Relaxed structures: Fm-3m Ag(111) on P3121 AlAsO4(0001)

12 cells of Ag(111) on 4 of AlAsO4(0001), with [1-21] along [11-20]; the film is strained by −0.8% and −0.8% in the plane and +0.8% along its normal. The learned potential PET-MAD placed the film on the substrate, for up to three pairs of terminations. DFT then relaxed up to 6 Å on each side of the interface, with the rest of the substrate held and the rest of the film rigid, and the same atoms of each slab alone.

The interface (Ag60Al20As20O80), relaxed in r2SCAN+rVV10:
180
Lattice="9.917 0 0 -4.9585 8.5884 0 0 0 43.2" pbc="T T F"
O 3.494 8.471 6.954
O 1.293 5.022 7.234
O -2.058 8.518 7.228
Al 4.256 1.014 7.434
O -1.445 3.901 7.352
O 5.782 4.18 7.396
O 5.675 0.034 7.667
Al -2.66 5.194 7.736
As 7.442 0.261 8.134
As 0.023 4.566 8.099
O 3.868 2.511 8.312
O -3.512 6.684 8.441
As 4.735 3.927 8.724
As -2.834 8.201 8.75
O -1.172 5.628 8.925
O 7.306 1.677 8.998
O 1.161 0.906 9.138
O 3.72 5.197 9.088
O 0.611 3.686 9.457
O 2.937 7.861 9.522
O -1.623 8.152 9.896
O 5.757 3.74 10.006
Al 1.283 2.336 10.3
Al 3.776 6.564 10.296
Al 6.499 2.178 10.428
Al -1.051 6.541 10.426
O 5.448 6.797 10.949
O 2.931 2.506 10.96
O 0.546 6.844 10.967
O 7.91 2.769 11.182
O 5.39 1.583 11.694
O 0.441 1.688 11.703
O 2.933 5.977 11.73
O -2.026 5.998 11.77
As -1.114 1.929 12.29
As 3.845 1.929 12.29
As -3.593 6.223 12.29
As 1.366 6.223 12.29
O 3.237 0.441 12.783
O 8.195 0.441 12.783
O 0.758 4.735 12.783
O 5.716 4.735 12.783
O -1.241 2.978 13.604
O 3.717 2.978 13.604
O -3.72 7.272 13.604
O 1.238 7.272 13.604
Al 2.241 0 14.158
Al 7.199 0 14.158
Al -0.239 4.294 14.158
Al 4.72 4.294 14.158
O 1.238 1.317 14.712
O 6.197 1.317 14.712
O -1.241 5.611 14.712
O 3.717 5.611 14.712
O 0.758 3.853 15.533
O 5.716 3.853 15.533
O -1.722 8.147 15.533
O 3.237 8.147 15.533
As 1.366 2.365 16.026
As 6.324 2.365 16.026
As -1.114 6.66 16.026
As 3.845 6.66 16.026
O 2.958 2.583 16.519
O 7.917 2.583 16.519
O 0.479 6.877 16.519
O 5.437 6.877 16.519
O 0.521 1.73 17.34
O 5.48 1.73 17.34
O -1.958 6.025 17.34
O 3 6.025 17.34
Al -1.12 1.94 17.893
Al 3.838 1.94 17.893
Al -3.6 6.235 17.893
Al 1.359 6.235 17.893
O 3.199 0.414 18.447
O 8.158 0.414 18.447
O 0.72 4.708 18.447
O 5.679 4.708 18.447
O -1.236 3.024 19.268
O 3.722 3.024 19.268
O -3.716 7.318 19.268
O 1.243 7.318 19.268
As 2.207 0.02 19.742
As -0.273 4.314 19.742
As 4.739 4.256 19.767
As 2.26 8.55 19.767
O 6.18 1.182 20.237
O 3.7 5.476 20.237
O 1.28 1.314 20.282
O -1.2 5.608 20.282
O 5.747 3.799 21.03
O 3.268 8.093 21.03
O 0.68 3.932 21.066
O -1.799 8.226 21.066
Al 6.26 2.232 21.627
Al 1.531 2.506 21.561
Al 3.781 6.526 21.627
Al -0.948 6.8 21.561
O 7.98 2.225 22.031
O 5.501 6.519 22.032
O 3.114 2.875 22.152
O 0.635 7.17 22.152
O 5.364 1.701 23.017
O 0.631 1.988 23.039
O 2.885 5.995 23.017
O -1.848 6.283 23.038
As -1.086 2.08 23.458
As -3.564 6.374 23.458
As 3.864 2.268 23.568
As 1.385 6.562 23.568
O 2.909 0.941 24.04
O 0.429 5.235 24.04
O 8.974 0.744 24.44
O -1.414 3.408 24.398
O 6.495 5.038 24.44
O -3.893 7.702 24.397
Al 1.156 0.877 24.52
Al -1.324 5.172 24.52
O 4.077 3.356 24.79
O 1.598 7.65 24.79
Ag 2.976 0.713 26.844
Ag 7.957 0.738 26.784
Ag 0.573 2.118 26.832
Ag 5.466 2.179 26.816
Ag 2.947 3.622 26.802
Ag 0.496 5.007 26.844
Ag 5.478 5.032 26.784
Ag -1.906 6.413 26.832
Ag 2.986 6.473 26.816
Ag 0.468 7.917 26.802
Ag -1.948 3.577 26.935
Ag -4.427 7.871 26.935
Ag 6.302 0.719 29.135
Ag 3.822 5.013 29.135
Ag 1.35 0.709 29.242
Ag -1.131 2.13 29.19
Ag 3.818 2.153 29.183
Ag 1.345 3.584 29.175
Ag 6.282 3.58 29.187
Ag -1.13 5.003 29.242
Ag -3.61 6.424 29.19
Ag 1.339 6.448 29.183
Ag -1.135 7.879 29.175
Ag 3.802 7.874 29.187
Ag -0.322 0.7 31.548
Ag 4.636 0.7 31.548
Ag 2.157 2.131 31.548
Ag 7.116 2.131 31.548
Ag -0.322 3.563 31.548
Ag 4.637 3.563 31.548
Ag -2.801 4.994 31.548
Ag 2.157 4.994 31.548
Ag -0.322 6.426 31.548
Ag 4.636 6.426 31.548
Ag -2.801 7.857 31.548
Ag 2.157 7.857 31.548
Ag 2.981 0.703 33.915
Ag 7.939 0.703 33.915
Ag 0.502 2.135 33.915
Ag 5.46 2.135 33.915
Ag -1.978 3.566 33.915
Ag 2.981 3.566 33.915
Ag 0.502 4.997 33.915
Ag 5.46 4.997 33.915
Ag -1.977 6.429 33.915
Ag 2.981 6.429 33.915
Ag -4.457 7.86 33.915
Ag 0.502 7.86 33.915
Ag 1.331 0.702 36.293
Ag 6.289 0.702 36.293
Ag -1.149 2.133 36.293
Ag 3.81 2.133 36.293
Ag 1.331 3.564 36.293
Ag 6.289 3.564 36.293
Ag -1.149 4.996 36.293
Ag 3.81 4.996 36.293
Ag -3.628 6.427 36.293
Ag 1.331 6.427 36.293
Ag -1.149 7.859 36.293
Ag 3.81 7.859 36.293

The strained slab of Fm-3m Ag(111) alone (Ag60), relaxed in r2SCAN+rVV10:
60
Lattice="9.917 0 0 -4.9585 8.5884 0 0 0 23.04" pbc="T T F"
Ag 2.991 0.738 6.776
Ag 7.95 0.738 6.778
Ag 0.511 2.169 6.774
Ag 5.471 2.171 6.775
Ag -1.967 3.602 6.773
Ag 2.991 3.601 6.773
Ag 0.512 5.032 6.777
Ag 5.472 5.032 6.772
Ag -1.968 6.464 6.775
Ag 2.991 6.463 6.779
Ag -4.447 7.895 6.773
Ag 0.512 7.895 6.786
Ag 1.339 0.738 9.158
Ag 6.296 0.738 9.158
Ag -1.139 2.171 9.158
Ag 3.819 2.17 9.157
Ag 1.339 3.599 9.159
Ag 6.298 3.6 9.157
Ag -1.141 5.032 9.158
Ag 3.819 5.031 9.158
Ag -3.622 6.463 9.158
Ag 1.34 6.461 9.161
Ag -1.143 7.892 9.16
Ag 3.818 7.895 9.159
Ag -0.316 0.735 11.523
Ag 4.642 0.735 11.523
Ag 2.163 2.167 11.523
Ag 7.121 2.167 11.523
Ag -0.316 3.598 11.523
Ag 4.642 3.598 11.523
Ag -2.796 5.03 11.523
Ag 2.163 5.03 11.523
Ag -0.316 6.461 11.523
Ag 4.642 6.461 11.523
Ag -2.796 7.892 11.523
Ag 2.163 7.892 11.523
Ag 2.987 0.739 13.889
Ag 7.945 0.739 13.889
Ag 0.507 2.17 13.889
Ag 5.466 2.17 13.889
Ag -1.972 3.601 13.889
Ag 2.987 3.601 13.889
Ag 0.507 5.033 13.889
Ag 5.466 5.033 13.889
Ag -1.972 6.464 13.889
Ag 2.987 6.464 13.889
Ag -4.451 7.896 13.889
Ag 0.507 7.896 13.889
Ag 1.336 0.737 16.267
Ag 6.295 0.737 16.267
Ag -1.143 2.168 16.267
Ag 3.815 2.168 16.267
Ag 1.336 3.6 16.267
Ag 6.295 3.6 16.267
Ag -1.143 5.031 16.267
Ag 3.815 5.031 16.267
Ag -3.622 6.462 16.267
Ag 1.336 6.462 16.267
Ag -1.143 7.894 16.267
Ag 3.815 7.894 16.267
